Relaxed structures from a DFT study of interstitial Cu at the As core of the Lomer edge dislocation in GaAs (F-43m)

They can include metastable forms and reference structures, such as a clean host or a free molecule. Learned potentials proposed many of the starting structures, and made any amorphous part.

The defect in the dipole's cell (As280CuGa280, charge -3), relaxed in r2SCAN:
561
Lattice="19.9079 -20.1493 -2.0116 19.9108 20.1493 1.9971 0 0 16.0337" pbc="T T T"
Ga 32.553 -6.36 -0.052
As 34.693 -4.963 -0.05
Ga 31.974 -1.178 -0.089
Ga 19.971 -17.987 -0.019
As 22.067 -16.556 -0.011
As 18.125 -16.461 -0.007
Ga 24.44 -12.289 -0.006
Ga 16.548 -12.152 -0.014
Ga 20.46 -12.234 -0.007
Ga 12.633 -11.989 -0.008
As 26.513 -10.901 -0.002
As 18.534 -10.757 -0.009
As 22.469 -10.804 -0.004
As 10.618 -10.68 -0.006
As 14.641 -10.684 -0.008
Ga 8.636 -6.678 -0.005
Ga 12.602 -6.678 -0.007
Ga 16.502 -6.566 -0.007
Ga 20.372 -6.477 -0.004
Ga 24.377 -6.474 0.005
Ga 28.449 -6.406 0.018
As 10.619 -5.365 -0.006
As 6.731 -5.225 -0.005
As 14.507 -5.227 -0.006
As 18.357 -5.038 -0.005
As 22.315 -5.026 -0.003
As 26.34 -4.987 0.021
As 30.451 -4.896 0.048
Ga 9.407 -1.24 -0.005
Ga 11.84 -1.24 -0.005
Ga 5.569 -0.818 -0.003
Ga 15.678 -0.82 -0.005
Ga 1.561 -0.724 -0.003
Ga 19.68 -0.734 -0.004
Ga 23.697 -0.693 0.013
Ga 37.289 -0.594 -0.024
Ga 27.675 -0.535 0.068
Ga 36.017 2.226 1.893
As 19.55 -19.395 1.98
Ga 18.322 -15.07 1.995
Ga 22.27 -15.138 1.994
As 20.353 -13.651 1.998
As 24.356 -13.741 1.997
As 16.475 -13.527 1.99
Ga 18.535 -9.363 1.996
Ga 22.466 -9.362 2.003
Ga 26.5 -9.415 2.005
Ga 10.618 -9.338 1.998
Ga 14.63 -9.338 1.996
As 8.609 -8.02 2
As 12.627 -8.02 1.998
As 16.581 -7.936 1.998
As 20.474 -7.902 2
As 24.47 -7.933 2.008
As 28.493 -7.908 2.015
Ga 10.618 -4.032 1.999
Ga 6.844 -3.862 1.999
Ga 14.393 -3.864 1.998
Ga 18.167 -3.623 1.999
Ga 22.133 -3.594 2.003
Ga 26.227 -3.51 2.018
Ga 34.789 -3.505 1.951
As 8.794 -2.514 1.998
As 12.444 -2.517 1.999
As 5.121 -2.212 1.998
As 16.114 -2.214 1.998
As 20.049 -2.141 1.999
As 24.055 -2.117 2.011
As 36.963 -2.09 1.952
As 28.208 -2.014 2.015
Ga 8.197 1.912 2.001
Ga 13.05 1.911 1.998
Ga 4.073 2.107 2.002
Ga 17.173 2.105 1.997
Ga 21.181 2.154 2.007
Ga 25.075 2.246 2.03
Ga 32.279 2.611 1.984
Ga 28.775 2.696 2.005
As 10.625 3.104 2
As 6.258 3.47 2.002
As 14.989 3.471 1.997
As 19.09 3.59 2.001
As 23.031 3.678 2.006
As 26.751 3.946 2.009
As 34.297 3.899 1.979
As 30.555 4.244 1.986
Ga 8.609 7.715 2.002
Ga 12.636 7.72 1.998
Ga 16.708 7.865 1.996
Ga 20.686 7.92 1.994
Ga 24.593 8.01 1.998
Ga 28.515 8.157 1.993
As 10.62 9.238 2
As 14.635 9.257 1.994
As 18.678 9.352 1.991
As 22.607 9.402 1.995
As 26.508 9.465 1.994
Ga 24.645 13.586 1.993
Ga 16.751 13.691 1.987
Ga 20.767 13.682 1.993
As 18.824 15.132 1.985
As 22.79 15.114 1.991
Ga 30.49 -3.518 2.13
As 32.682 -2.146 2.051
As 35.434 0.858 3.932
Ga 19.95 -17.999 3.985
As 22.05 -16.563 3.994
As 18.087 -16.492 3.986
Ga 24.439 -12.29 4.002
Ga 20.459 -12.235 4
Ga 16.546 -12.149 3.993
Ga 12.633 -11.989 4
As 26.512 -10.902 4.007
As 18.534 -10.757 3.999
As 22.468 -10.805 4.006
As 10.619 -10.679 4.003
As 14.639 -10.682 4
Ga 8.634 -6.677 4.004
Ga 12.602 -6.678 4.002
Ga 16.504 -6.565 4.002
Ga 20.378 -6.475 4.004
Ga 24.392 -6.467 4.009
Ga 28.455 -6.434 4.038
Ga 32.57 -6.412 3.994
As 10.618 -5.365 4.003
As 6.729 -5.224 4.003
As 14.508 -5.227 4.002
As 18.361 -5.038 4.003
As 22.325 -5.027 4.006
As 26.365 -4.984 4.019
As 34.672 -4.969 3.971
Ga 9.403 -1.238 4.003
Ga 11.837 -1.239 4.003
Ga 5.554 -0.819 4.002
Ga 15.683 -0.821 4.003
Ga 1.534 -0.732 3.998
Ga 19.693 -0.735 4.003
Ga 23.733 -0.693 4.014
Ga 37.292 -0.69 3.969
Ga 27.775 -0.633 4.015
Ga 33.221 -0.637 3.959
As 7.756 0.529 4.003
As 13.485 0.529 4.002
As 3.683 0.701 4.003
As 17.553 0.701 4
As 21.586 0.752 4.008
As 25.597 0.852 4.015
As 29.26 1.335 3.999
As 31.75 1.323 4.003
Ga 10.624 4.631 4.004
Ga 6.415 4.912 4.006
Ga 14.829 4.914 4
Ga 18.879 5.012 4.004
Ga 22.82 5.083 4.008
Ga 26.672 5.309 4.013
Ga 34.371 5.282 3.974
Ga 30.538 5.55 3.989
As 8.592 6.209 4.005
As 12.652 6.213 4.001
As 16.795 6.411 4
As 20.792 6.504 4
As 24.657 6.639 4.006
As 28.527 6.822 3.995
As 32.54 6.827 3.993
Ga 10.62 10.749 4.002
Ga 14.632 10.757 3.99
Ga 18.674 10.796 3.995
Ga 22.607 10.795 4
Ga 26.517 10.812 3.998
As 16.669 12.229 3.992
As 24.567 12.215 3.997
As 12.63 12.277 3.975
As 20.667 12.255 3.996
Ga 22.973 16.531 3.995
Ga 18.98 16.578 3.984
As 21.088 18.011 3.991
As 30.493 -4.962 4.104
As 19.564 -19.394 5.994
Ga 18.313 -15.08 5.986
Ga 22.266 -15.141 5.997
As 20.347 -13.657 5.999
As 24.353 -13.743 6.003
As 16.478 -13.521 5.999
Ga 18.536 -9.363 6.004
Ga 22.472 -9.357 6.008
Ga 26.502 -9.418 6.016
Ga 10.618 -9.338 6.007
Ga 14.631 -9.338 6.005
As 8.61 -8.02 6.008
As 12.627 -8.02 6.006
As 16.582 -7.935 6.006
As 20.477 -7.902 6.008
As 24.478 -7.928 6.013
As 28.499 -7.917 6.033
Ga 10.62 -4.032 6.007
Ga 6.846 -3.861 6.007
Ga 14.394 -3.863 6.006
Ga 18.172 -3.622 6.008
Ga 22.142 -3.592 6.01
Ga 26.24 -3.52 6.023
Ga 34.82 -3.518 5.984
Ga 30.523 -3.37 6.028
As 8.796 -2.514 6.007
As 12.445 -2.516 6.006
As 5.123 -2.212 6.007
As 16.117 -2.214 6.007
As 20.055 -2.141 6.007
As 24.069 -2.119 6.017
As 36.988 -2.109 5.981
As 28.217 -2.007 6.025
As 32.837 -2.016 5.982
Ga 8.192 1.91 6.007
Ga 13.052 1.911 6.006
Ga 4.061 2.103 6.006
Ga 17.176 2.105 6.004
Ga 21.191 2.152 6.011
Ga 25.087 2.224 6.015
Ga 35.939 2.204 5.957
Ga 28.783 2.661 6.012
Ga 32.259 2.662 6.003
As 10.623 3.103 6.006
As 6.251 3.468 6.008
As 14.991 3.47 6.003
As 19.096 3.586 6.007
As 23.042 3.673 6.007
As 26.762 3.928 6.01
As 34.282 3.924 5.988
As 30.522 4.26 6
Ga 8.609 7.715 6.008
Ga 12.636 7.719 6.004
Ga 16.707 7.866 5.999
Ga 20.686 7.92 6.004
Ga 24.593 8.012 6.009
Ga 28.517 8.158 5.999
As 10.621 9.237 6.005
As 14.633 9.26 5.995
As 18.677 9.351 5.999
As 22.607 9.403 6.005
As 26.509 9.465 6.001
Ga 24.642 13.587 6.001
Ga 16.743 13.696 5.993
Ga 20.76 13.687 5.996
As 18.811 15.136 5.99
As 22.784 15.114 5.999
Ga 19.966 -17.994 7.998
As 22.061 -16.559 8.002
As 18.111 -16.475 7.993
Ga 24.439 -12.292 8.009
Ga 20.46 -12.235 8.002
Ga 16.548 -12.15 8.007
Ga 12.634 -11.991 8.01
As 26.512 -10.906 8.014
As 18.535 -10.757 8.007
As 22.47 -10.804 8.009
As 10.619 -10.681 8.011
As 14.64 -10.684 8.008
Ga 8.637 -6.677 8.012
Ga 12.604 -6.678 8.01
Ga 16.507 -6.565 8.01
Ga 20.382 -6.474 8.011
Ga 24.402 -6.464 8.017
Ga 28.499 -6.392 8.023
Ga 32.574 -6.403 7.989
As 10.621 -5.365 8.011
As 6.732 -5.224 8.011
As 14.51 -5.227 8.01
As 18.364 -5.038 8.012
As 22.331 -5.026 8.013
As 26.377 -4.979 8.029
As 34.689 -4.978 7.99
As 30.543 -4.882 8.007
Ga 9.405 -1.238 8.011
Ga 11.84 -1.239 8.01
Ga 5.559 -0.819 8.011
Ga 15.685 -0.82 8.01
Ga 1.546 -0.733 8.008
Ga 19.695 -0.734 8.01
Ga 23.737 -0.695 8.02
Ga 37.325 -0.69 7.987
Ga 27.773 -0.636 8.037
Ga 33.275 -0.631 7.987
As 7.759 0.53 8.011
As 13.487 0.529 8.01
As 3.689 0.701 8.011
As 17.554 0.703 8.008
As 21.589 0.75 8.015
As 25.599 0.853 8.017
As 35.458 0.85 7.981
As 29.278 1.32 8.014
As 31.773 1.323 8.005
Ga 10.624 4.631 8.01
Ga 6.414 4.911 8.012
Ga 14.83 4.913 8.007
Ga 18.882 5.01 8.008
Ga 22.827 5.077 8.01
Ga 26.678 5.296 8.014
Ga 34.375 5.293 7.994
Ga 30.527 5.561 8.004
As 8.591 6.209 8.012
As 12.654 6.211 8.007
As 16.797 6.409 8.003
As 20.797 6.499 8.006
As 24.664 6.632 8.011
As 28.518 6.828 8.007
As 32.536 6.828 8
Ga 10.623 10.737 8.014
Ga 14.645 10.737 8.004
Ga 18.675 10.798 8.001
Ga 22.606 10.799 8.006
Ga 26.52 10.81 8.007
As 12.647 12.241 8.004
As 16.669 12.228 7.997
As 24.569 12.215 8.005
As 20.666 12.259 8.002
Ga 22.979 16.53 8.003
Ga 19.004 16.565 7.999
As 21.095 18.01 8.001
As 19.588 -19.384 10.007
Ga 18.328 -15.064 9.997
Ga 22.274 -15.137 10.008
As 24.358 -13.74 10.013
As 20.358 -13.648 10.005
As 16.478 -13.525 10.01
Ga 18.538 -9.363 10.012
Ga 22.473 -9.36 10.015
Ga 26.51 -9.41 10.012
Ga 10.62 -9.338 10.015
Ga 14.632 -9.339 10.013
As 8.612 -8.02 10.016
As 12.629 -8.021 10.014
As 16.583 -7.936 10.013
As 20.478 -7.902 10.015
As 24.479 -7.929 10.018
As 28.508 -7.902 10.02
Ga 10.623 -4.031 10.015
Ga 6.851 -3.862 10.015
Ga 14.395 -3.864 10.014
Ga 18.17 -3.622 10.016
Ga 22.137 -3.593 10.017
Ga 26.235 -3.509 10.03
Ga 34.848 -3.511 9.995
Ga 30.541 -3.414 10.035
As 8.8 -2.514 10.015
As 12.447 -2.515 10.014
As 5.131 -2.211 10.016
As 16.117 -2.214 10.015
As 20.052 -2.14 10.015
As 24.061 -2.12 10.025
As 37.014 -2.106 9.994
As 28.222 -2.014 10.04
As 32.88 -2.002 9.995
Ga 8.197 1.912 10.015
Ga 13.052 1.911 10.014
Ga 4.07 2.105 10.015
Ga 17.176 2.106 10.011
Ga 21.188 2.152 10.016
Ga 25.089 2.228 10.014
Ga 35.976 2.238 9.98
Ga 28.795 2.66 10.018
Ga 32.264 2.666 10.007
As 10.624 3.105 10.015
As 6.256 3.47 10.016
As 14.991 3.471 10.012
As 19.094 3.59 10.015
As 23.043 3.671 10.015
As 26.769 3.924 10.018
As 34.289 3.928 9.999
As 30.528 4.264 10.01
Ga 8.61 7.711 10.017
Ga 12.639 7.712 10.013
Ga 16.717 7.855 10.007
Ga 20.69 7.917 10.008
Ga 24.593 8.011 10.011
Ga 28.518 8.155 10.015
As 10.623 9.229 10.017
As 14.647 9.24 10.002
As 18.682 9.348 10.004
As 22.608 9.403 10.009
As 26.511 9.463 10.012
Ga 24.646 13.587 10.008
Ga 16.754 13.688 10.003
Ga 20.768 13.683 10.007
As 18.822 15.131 10.006
As 22.79 15.115 10.008
As 30.52 -5.014 11.945
Ga 33.407 -0.548 11.933
Ga 19.979 -17.985 12.017
As 22.073 -16.555 12.012
As 18.139 -16.451 12
Ga 24.444 -12.286 12.017
Ga 16.549 -12.152 12.017
Ga 20.461 -12.234 12.014
Ga 12.635 -11.99 12.018
As 26.517 -10.895 12.019
As 18.536 -10.757 12.016
As 22.47 -10.803 12.018
As 10.619 -10.68 12.02
As 14.642 -10.684 12.017
Ga 8.639 -6.678 12.02
Ga 12.605 -6.679 12.018
Ga 16.505 -6.567 12.017
Ga 20.378 -6.477 12.019
Ga 24.392 -6.468 12.024
Ga 28.456 -6.429 12.039
Ga 32.574 -6.433 11.955
As 10.622 -5.365 12.019
As 6.735 -5.225 12.019
As 14.509 -5.227 12.018
As 18.361 -5.038 12.019
As 22.323 -5.026 12.023
As 26.361 -4.977 12.035
As 34.711 -4.983 11.994
Ga 9.409 -1.239 12.019
Ga 11.842 -1.24 12.019
Ga 5.57 -0.818 12.019
Ga 15.682 -0.82 12.018
Ga 1.565 -0.728 12.017
Ga 19.688 -0.734 12.017
Ga 23.718 -0.694 12.023
Ga 37.356 -0.678 11.992
Ga 27.75 -0.594 12.006
As 7.766 0.532 12.02
As 13.486 0.53 12.018
As 3.703 0.705 12.021
As 17.551 0.703 12.016
As 21.579 0.755 12.023
As 25.579 0.857 12.021
As 35.534 0.914 12.005
As 29.286 1.326 12.027
As 31.787 1.313 12
Ga 10.625 4.631 12.019
Ga 6.417 4.912 12.021
Ga 14.831 4.913 12.017
Ga 18.881 5.012 12.019
Ga 22.826 5.077 12.018
Ga 26.673 5.305 12.014
Ga 34.374 5.284 12.016
Ga 30.539 5.548 12.026
As 8.594 6.209 12.022
As 12.655 6.211 12.019
As 16.797 6.41 12.017
As 20.796 6.5 12.015
As 24.659 6.637 12.015
As 28.527 6.819 12.021
As 32.541 6.826 12.011
Ga 10.629 10.739 12.02
Ga 14.66 10.724 12.001
Ga 18.685 10.79 12.008
Ga 22.612 10.794 12.014
Ga 26.52 10.811 12.015
As 12.669 12.219 11.983
As 16.682 12.217 12.003
As 24.57 12.215 12.013
As 20.674 12.255 12.011
Ga 22.989 16.53 12.012
Ga 19.024 16.564 12.011
As 21.11 18.012 12.012
Cu 31.642 -3.487 13.195
As 33.162 -1.929 13.917
As 19.589 -19.385 14.015
Ga 18.331 -15.066 14.018
Ga 22.275 -15.135 14.018
As 24.36 -13.737 14.021
As 20.359 -13.646 14.02
As 16.475 -13.531 14.018
Ga 18.537 -9.364 14.021
Ga 22.469 -9.36 14.025
Ga 26.503 -9.413 14.029
Ga 10.619 -9.338 14.024
Ga 14.631 -9.339 14.021
As 8.61 -8.02 14.025
As 12.628 -8.021 14.023
As 16.582 -7.936 14.022
As 20.475 -7.902 14.024
As 24.473 -7.929 14.029
As 28.499 -7.906 14.045
Ga 10.625 -4.032 14.023
Ga 6.858 -3.864 14.024
Ga 14.392 -3.865 14.023
Ga 18.157 -3.625 14.023
Ga 22.103 -3.593 14.026
Ga 35.008 -3.502 13.99
As 8.804 -2.514 14.023
As 12.446 -2.515 14.024
As 5.144 -2.21 14.024
As 16.11 -2.212 14.023
As 20.032 -2.14 14.024
As 24.01 -2.109 14.037
As 37.104 -2.078 14.015
Ga 8.201 1.912 14.025
Ga 13.052 1.911 14.023
Ga 4.078 2.107 14.027
Ga 17.175 2.106 14.021
Ga 21.183 2.155 14.026
Ga 25.085 2.232 14.027
Ga 32.285 2.609 14.018
Ga 28.781 2.686 14.018
As 10.626 3.105 14.024
As 6.262 3.471 14.026
As 14.99 3.471 14.022
As 19.092 3.591 14.025
As 23.039 3.672 14.024
As 26.756 3.938 14.018
As 34.3 3.903 14.011
As 30.559 4.238 14.028
Ga 8.61 7.715 14.026
Ga 12.639 7.718 14.022
Ga 16.71 7.863 14.021
Ga 20.688 7.918 14.019
Ga 24.594 8.01 14.021
Ga 28.516 8.158 14.021
As 10.623 9.236 14.026
As 14.638 9.255 14.02
As 18.68 9.35 14.016
As 22.608 9.402 14.019
As 26.509 9.465 14.02
Ga 24.65 13.585 14.017
Ga 16.766 13.683 14.003
Ga 20.776 13.68 14.015
As 18.835 15.131 14.017
As 22.797 15.114 14.016
Ga 26.134 -3.54 14.053
As 27.97 -1.912 14.092
Ga 36.034 2.247 14.082
Ga 30.204 -2.629 14.978
As 7.765 0.531 16.03
As 13.484 0.53 16.028
As 3.703 0.705 16.031
As 17.546 0.703 16.026
As 21.567 0.757 16.034
As 35.415 0.896 15.993
As 31.723 1.249 16.019
As 29.229 1.378 16.034
Ga 10.625 4.633 16.029
Ga 6.418 4.913 16.032
Ga 14.83 4.914 16.026
Ga 18.879 5.013 16.029
Ga 22.825 5.078 16.029
Ga 26.672 5.302 16.028
Ga 34.367 5.278 16.014
Ga 30.535 5.554 16.022
As 8.594 6.211 16.031
As 12.654 6.213 16.027
As 16.795 6.412 16.027
As 20.795 6.5 16.025
As 24.659 6.636 16.026
As 28.524 6.821 16.024
As 32.54 6.828 16.019
Ga 10.625 10.745 16.03
Ga 14.638 10.75 16.025
Ga 18.676 10.797 16.02
Ga 22.609 10.795 16.024
Ga 26.518 10.812 16.023
As 16.672 12.228 16.015
As 24.568 12.216 16.022
As 12.639 12.261 16.008
As 20.67 12.256 16.021
Ga 23.01 16.528 16.02
Ga 19.074 16.571 16.019
As 21.143 18.016 16.021
As 25.532 0.883 16.062
